Relaxed structures from a DFT study of one Ag atom on free-standing monolayer 1H-MoS2 with two neighbouring S vacancies in the upper face

They can include metastable forms and reference structures, such as a clean host or a free molecule. Learned potentials proposed many of the starting structures, and made any amorphous part.

A slab (AgMo27S52, net moment 1 μB), relaxed in r2SCAN+rVV10:
80
Lattice="14.2758 8.2421 0 -14.2758 8.2421 0 0 0 17" pbc="T T F"
S -0.803 1.391 6.641
S 2.404 1.424 6.7
S 0.805 4.133 6.742
S -10.295 6.896 6.747
S 11.905 6.896 6.714
S 0.772 15.135 6.711
S -5.556 4.14 6.815
S -2.397 4.125 6.754
S 3.975 4.14 6.822
S 7.141 4.143 6.84
S -7.133 6.895 6.822
S -3.969 6.89 6.824
S -0.796 6.892 6.806
S 2.382 6.885 6.822
S 5.552 6.886 6.84
S 8.723 6.89 6.819
S -8.721 9.648 6.824
S -5.549 9.642 6.842
S -2.381 9.639 6.831
S 0.789 9.634 6.824
S 3.962 9.631 6.83
S 7.138 9.634 6.826
S 10.308 9.651 6.761
S -3.958 12.389 6.829
S -0.791 12.373 6.778
S 2.365 12.374 6.772
S 5.553 12.378 6.812
Mo 0.762 2.239 8.208
Mo -11.927 7.84 8.218
Mo 13.455 7.855 8.193
Mo -2.332 2.26 8.256
Mo -0.797 5.014 8.315
Mo 10.355 7.822 8.331
Mo -2.338 13.34 8.344
Mo 0.772 13.324 8.288
Mo 3.936 13.315 8.331
Mo 3.935 2.297 8.358
Mo -3.958 5.038 8.359
Mo 2.367 5.032 8.355
Mo -7.142 5.059 8.372
Mo 5.549 5.052 8.394
Mo 8.737 5.069 8.386
Mo -8.741 7.807 8.358
Mo -5.551 7.802 8.389
Mo -2.377 7.797 8.378
Mo 0.79 7.793 8.374
Mo 3.959 7.8 8.39
Mo 7.148 7.809 8.387
Mo -7.142 10.554 8.394
Mo -3.956 10.561 8.391
Mo -0.79 10.564 8.377
Mo 2.37 10.563 8.372
Mo 5.551 10.554 8.38
Mo 8.742 10.551 8.365
S 0.741 4.01 9.839
S 2.218 1.319 9.868
S -2.331 4.044 9.862
S -5.543 4.137 9.923
S 3.934 4.118 9.928
S 7.146 4.148 9.947
S -0.792 6.835 9.906
S -10.415 6.915 9.855
S -7.16 6.889 9.93
S -3.954 6.864 9.932
S 2.362 6.857 9.93
S 5.554 6.891 9.946
S 8.773 6.914 9.92
S 12.03 6.997 9.878
S -8.759 9.627 9.928
S -5.547 9.638 9.947
S -2.368 9.636 9.939
S 0.791 9.634 9.93
S 3.956 9.648 9.937
S 7.156 9.646 9.934
S 10.413 9.633 9.879
S -3.924 12.422 9.924
S 5.522 12.405 9.911
S -0.765 12.455 9.905
S 2.34 12.451 9.886
Ag 0.724 15.23 10.359

A slab (AgMo27S52, net moment 1 μB), relaxed in r2SCAN+rVV10:
80
Lattice="14.2758 8.2421 0 -14.2758 8.2421 0 0 0 17" pbc="T T F"
Ag 0.757 2.289 5.982
S -0.847 1.34 7.712
S -11.839 9.594 7.738
S 0.766 15.093 7.71
S -2.412 4.126 7.805
S 0.799 4.152 7.792
S -10.293 6.858 7.794
S 10.28 9.623 7.819
S 2.358 12.341 7.822
S -0.781 12.353 7.837
S -2.355 15.12 7.787
S -5.566 4.119 7.878
S 3.984 4.113 7.884
S -7.136 6.873 7.885
S -3.976 6.882 7.889
S -0.805 6.886 7.868
S 2.389 6.872 7.886
S 5.559 6.862 7.912
S 8.733 6.867 7.893
S -8.71 9.622 7.888
S -5.549 9.625 7.913
S -2.382 9.626 7.899
S 0.788 9.61 7.887
S 3.964 9.605 7.895
S 7.134 9.605 7.894
S 5.557 12.345 7.869
S -7.127 12.364 7.913
S -3.955 12.37 7.897
Mo 0.78 2.188 9.241
Mo -11.966 7.764 9.247
Mo -2.368 2.257 9.298
Mo 0.792 13.341 9.325
Mo -0.752 16.045 9.252
Mo -7.149 5.037 9.434
Mo -3.967 5.026 9.416
Mo -0.814 5.003 9.368
Mo 2.376 5.01 9.407
Mo -8.752 7.781 9.415
Mo -2.381 7.785 9.443
Mo 0.789 7.771 9.436
Mo 10.369 7.808 9.396
Mo -10.343 10.503 9.409
Mo -0.783 10.547 9.44
Mo 2.368 10.54 9.431
Mo 5.549 10.529 9.446
Mo 8.735 10.527 9.43
Mo -2.326 13.318 9.403
Mo 3.934 13.285 9.376
Mo 5.55 5.025 9.46
Mo -5.558 7.784 9.456
Mo 3.962 7.778 9.458
Mo 7.153 7.784 9.458
Mo -7.143 10.531 9.465
Mo -3.954 10.545 9.462
Mo -5.53 13.289 9.459
S -2.344 4.03 10.918
S 0.739 3.967 10.868
S -10.451 6.88 10.895
S 12.086 6.978 10.917
S -12.101 9.475 10.895
S 10.414 9.617 10.946
S 2.332 12.448 10.934
S -0.732 12.459 10.95
S -5.548 4.118 10.984
S 3.926 4.079 10.987
S 7.146 4.125 11.018
S -3.961 6.846 10.996
S -0.796 6.813 10.968
S 2.362 6.827 10.991
S -7.175 6.866 10.993
S 5.556 6.863 11.015
S 8.79 6.895 10.989
S -8.775 9.597 10.989
S -5.549 9.617 11.018
S -2.362 9.625 11.007
S 0.793 9.615 10.994
S 3.952 9.628 11.003
S 7.154 9.623 11.004
S -3.908 12.406 10.994
S 5.512 12.385 10.971

A slab (AgMo27S52, net moment 1 μB), relaxed in r2SCAN+rVV10:
80
Lattice="14.2758 8.2421 0 -14.2758 8.2421 0 0 0 17" pbc="T T F"
Ag -11.911 7.748 5.981
S -0.819 1.352 7.709
S 2.394 1.427 7.738
S 0.739 15.078 7.712
S -2.405 4.106 7.823
S 0.795 4.133 7.795
S -10.276 6.851 7.791
S 11.917 6.879 7.785
S 10.309 9.624 7.837
S -0.796 12.33 7.822
S 2.366 12.328 7.809
S -5.556 4.112 7.888
S 3.981 4.123 7.888
S -7.125 6.868 7.886
S -3.971 6.866 7.896
S -0.803 6.875 7.871
S 2.386 6.861 7.887
S 5.563 6.859 7.914
S 8.736 6.867 7.897
S -8.717 9.629 7.883
S -5.549 9.618 7.912
S -2.386 9.611 7.896
S 0.787 9.599 7.88
S 3.973 9.594 7.89
S 7.147 9.601 7.899
S 5.563 12.337 7.869
S -7.129 12.365 7.913
S -3.959 12.365 7.893
Mo 0.747 2.227 9.245
Mo -11.983 7.813 9.241
Mo -2.325 2.248 9.324
Mo 13.515 7.802 9.251
Mo 0.772 13.306 9.304
Mo 3.929 2.268 9.409
Mo -7.148 5.033 9.437
Mo -3.961 5.016 9.432
Mo -0.801 4.998 9.378
Mo 2.366 5.007 9.416
Mo -8.745 7.788 9.407
Mo -2.379 7.776 9.447
Mo 0.79 7.768 9.436
Mo 10.372 7.803 9.402
Mo -0.787 10.538 9.432
Mo 2.371 10.53 9.418
Mo 5.554 10.524 9.444
Mo 8.745 10.525 9.44
Mo -2.327 13.312 9.397
Mo 3.929 13.272 9.368
Mo 5.551 5.026 9.465
Mo -5.555 7.777 9.458
Mo 3.964 7.772 9.457
Mo 7.157 7.78 9.463
Mo -7.145 10.529 9.46
Mo -3.955 10.539 9.459
Mo -5.53 13.286 9.459
S 2.162 1.258 10.895
S -2.328 4.029 10.934
S 0.736 3.983 10.895
S -10.465 6.891 10.87
S -0.738 12.448 10.948
S 2.321 12.436 10.92
S -2.19 15.213 10.919
S -5.549 4.114 10.994
S 3.927 4.079 10.99
S -3.958 6.843 11.004
S -0.791 6.815 10.973
S 2.362 6.83 10.994
S -7.178 6.867 10.992
S 5.557 6.863 11.019
S 8.792 6.889 10.994
S -8.776 9.595 10.987
S -5.551 9.615 11.015
S -2.362 9.62 11.005
S 0.795 9.614 10.986
S 3.952 9.625 10.998
S 7.156 9.619 11.007
S 10.426 9.613 10.951
S -7.127 12.362 11.018
S -3.907 12.401 10.99
S 5.506 12.382 10.968

A slab (AgMo27S52, net moment 1 μB), relaxed in r2SCAN+rVV10:
80
Lattice="14.2758 8.2421 0 -14.2758 8.2421 0 0 0 17" pbc="T T F"
Ag -13.493 8.687 5.923
S -0.803 1.348 7.793
S 2.404 1.387 7.81
S 0.766 15.113 7.796
S -5.563 4.12 7.942
S -2.406 4.118 7.878
S 0.803 4.123 7.861
S 3.981 4.124 7.948
S -10.3 6.875 7.859
S -7.137 6.874 7.947
S -0.8 6.874 7.931
S 2.385 6.864 7.948
S 11.927 6.886 7.852
S -8.712 9.627 7.948
S 0.788 9.606 7.943
S 10.292 9.626 7.888
S -0.791 12.343 7.89
S 2.362 12.341 7.88
S 5.554 12.352 7.931
S 7.146 4.125 7.972
S -3.975 6.874 7.952
S 5.558 6.865 7.971
S 8.733 6.871 7.953
S -5.55 9.623 7.971
S -2.385 9.617 7.955
S 3.965 9.604 7.953
S 7.135 9.609 7.955
S -3.958 12.369 7.953
Mo 0.775 2.22 9.321
Mo -11.96 7.798 9.322
Mo 13.507 7.799 9.337
Mo -2.352 2.251 9.37
Mo -0.8 4.996 9.437
Mo 0.775 13.323 9.374
Mo 3.928 13.292 9.437
Mo 3.937 2.272 9.472
Mo -7.15 5.039 9.496
Mo -3.964 5.022 9.484
Mo 2.368 5.009 9.477
Mo 5.551 5.031 9.523
Mo 8.745 5.048 9.517
Mo -8.752 7.786 9.477
Mo -5.558 7.782 9.517
Mo -2.38 7.779 9.504
Mo 0.79 7.771 9.497
Mo 3.961 7.778 9.518
Mo 7.153 7.787 9.518
Mo 10.367 7.807 9.46
Mo -7.142 10.533 9.523
Mo -3.955 10.543 9.518
Mo -0.787 10.543 9.494
Mo 2.368 10.539 9.486
Mo 5.547 10.533 9.504
Mo 8.736 10.53 9.492
Mo -2.33 13.317 9.461
S -2.337 4.026 10.985
S 0.741 3.985 10.959
S -5.55 4.118 11.048
S -0.793 6.815 11.03
S -10.45 6.889 10.961
S 12.068 6.968 10.995
S -12.086 9.504 10.971
S 0.792 9.617 11.05
S 10.416 9.618 11.007
S 2.32 12.447 10.987
S 5.506 12.389 11.03
S -0.738 12.453 11.008
S 3.931 4.084 11.051
S 7.148 4.126 11.077
S -3.959 6.846 11.059
S 2.361 6.834 11.055
S -7.175 6.869 11.054
S 5.556 6.868 11.076
S 8.786 6.896 11.05
S -8.771 9.603 11.05
S -5.548 9.618 11.076
S -2.363 9.622 11.063
S 3.95 9.631 11.06
S 7.152 9.626 11.063
S -3.91 12.403 11.05

A slab (AgMo27S52, net moment 1 μB), relaxed in r2SCAN+rVV10:
80
Lattice="14.2758 8.2421 0 -14.2758 8.2421 0 0 0 17" pbc="T T F"
S 1.391 14.732 6.546
S 2.358 1.366 7.133
S -2.422 4.283 7.129
S -10.106 6.834 7.107
S 11.646 6.801 7.111
S 2.562 12.142 7.068
S -0.815 12.34 7.102
S 0.796 4.146 7.21
S -2.388 9.634 7.249
S 0.812 9.577 7.232
S 10.186 9.616 7.214
S 5.66 12.283 7.224
S -5.552 4.121 7.279
S 3.955 4.094 7.308
S 7.115 4.114 7.328
S 2.396 6.843 7.298
S 5.548 6.825 7.339
S -7.09 6.874 7.273
S -3.981 6.946 7.262
S -0.788 6.899 7.257
S 8.663 6.859 7.309
S 4.024 9.524 7.286
S -8.723 9.626 7.278
S -5.572 9.641 7.301
S 7.145 9.584 7.32
S -4.017 12.347 7.263
S -0.902 1.39 7.368
Ag -0.365 15.534 7.82
Mo 1.015 13.226 8.426
Mo -11.846 7.596 8.475
Mo 0.771 2.29 8.718
Mo -2.551 2.464 8.659
Mo -0.758 10.565 8.745
Mo 4.032 13.226 8.679
Mo -2.374 13.309 8.72
Mo -7.123 5.034 8.824
Mo -0.811 5.036 8.77
Mo 2.352 5.005 8.837
Mo -3.983 5.113 8.796
Mo -8.705 7.772 8.797
Mo -5.549 7.812 8.85
Mo -2.376 7.819 8.819
Mo 0.799 7.783 8.824
Mo 10.259 7.795 8.841
Mo -10.367 10.459 8.802
Mo -3.958 10.547 8.834
Mo 2.418 10.482 8.777
Mo 5.569 10.503 8.849
Mo 5.528 4.998 8.892
Mo 8.717 5.036 8.866
Mo 3.965 7.744 8.88
Mo 7.124 7.766 8.895
Mo -7.159 10.525 8.87
Mo 8.724 10.537 8.86
Mo 12.971 8.831 9.64
S -0.619 12.538 10.146
S -10.423 6.807 10.211
S -12.099 9.347 10.208
S 2.382 12.437 10.201
S 0.716 4.019 10.342
S -2.397 4.154 10.318
S 0.792 9.652 10.345
S 5.534 12.375 10.35
S 3.899 4.031 10.399
S -5.536 4.157 10.384
S 2.344 6.834 10.409
S -7.154 6.868 10.387
S -3.953 6.911 10.392
S -0.795 6.859 10.356
S 8.724 6.866 10.432
S -8.791 9.573 10.388
S -5.543 9.635 10.412
S 3.956 9.611 10.402
S 7.147 9.623 10.434
S 10.438 9.628 10.418
S -2.319 9.674 10.357
S -7.141 12.343 10.438
S -3.892 12.389 10.357
S -2.402 15.093 10.404
S 5.533 6.832 10.454

A slab (Mo27S52), relaxed in r2SCAN+rVV10:
79
Lattice="14.2758 8.2421 0 -14.2758 8.2421 0 0 0 17" pbc="T T F"
S -0.827 1.363 6.841
S 0.767 15.087 6.841
S 2.375 1.371 6.911
S 0.803 4.114 6.938
S -10.312 6.881 6.939
S 11.939 6.893 6.925
S -5.559 4.122 7.018
S -2.407 4.115 6.951
S 3.97 4.102 7.039
S -7.144 6.881 7.026
S -3.977 6.879 7.028
S -0.799 6.881 7.003
S 2.387 6.858 7.026
S 8.741 6.872 7.032
S -8.739 9.629 7.039
S -2.384 9.626 7.031
S 0.79 9.61 7.018
S 3.969 9.601 7.027
S 7.145 9.607 7.031
S 10.313 9.632 6.968
S 2.36 12.343 6.952
S -3.954 12.376 7.032
S -0.778 12.358 6.968
S 5.559 12.353 7.003
S 7.141 4.123 7.057
S 5.56 6.856 7.052
S -5.559 9.63 7.052
Mo 0.715 2.224 8.411
Mo -11.992 7.75 8.411
Mo 13.559 7.828 8.381
Mo -2.324 2.269 8.461
Mo -0.798 5.002 8.509
Mo 10.381 7.814 8.535
Mo -2.318 13.325 8.536
Mo 0.802 13.337 8.461
Mo 3.932 13.293 8.51
Mo 3.907 2.256 8.572
Mo -7.147 5.041 8.57
Mo -3.962 5.026 8.562
Mo 2.363 5.005 8.562
Mo 5.545 5.024 8.608
Mo 8.748 5.051 8.597
Mo -8.761 7.787 8.562
Mo -5.56 7.787 8.594
Mo -2.379 7.785 8.577
Mo 0.791 7.775 8.57
Mo 3.963 7.776 8.594
Mo 7.158 7.785 8.596
Mo -7.153 10.533 8.608
Mo -3.955 10.549 8.596
Mo -0.782 10.549 8.57
Mo 2.371 10.541 8.562
Mo 5.552 10.532 8.577
Mo 8.745 10.534 8.57
S 2.132 1.232 10.033
S 0.729 3.994 10.042
S -10.453 6.877 10.043
S 12.105 6.989 10.037
S -2.33 4.047 10.066
S -5.548 4.122 10.124
S 3.921 4.082 10.139
S -0.792 6.821 10.103
S 2.361 6.837 10.131
S -7.174 6.869 10.131
S -3.959 6.853 10.134
S 8.796 6.9 10.127
S -8.781 9.598 10.139
S -2.361 9.627 10.137
S 0.795 9.619 10.124
S 3.955 9.629 10.134
S 7.156 9.627 10.137
S 10.425 9.625 10.079
S -3.902 12.411 10.127
S 2.339 12.444 10.067
S 5.511 12.388 10.103
S -0.729 12.458 10.08
S 7.149 4.128 10.159
S 5.557 6.868 10.154
S -5.549 9.621 10.154
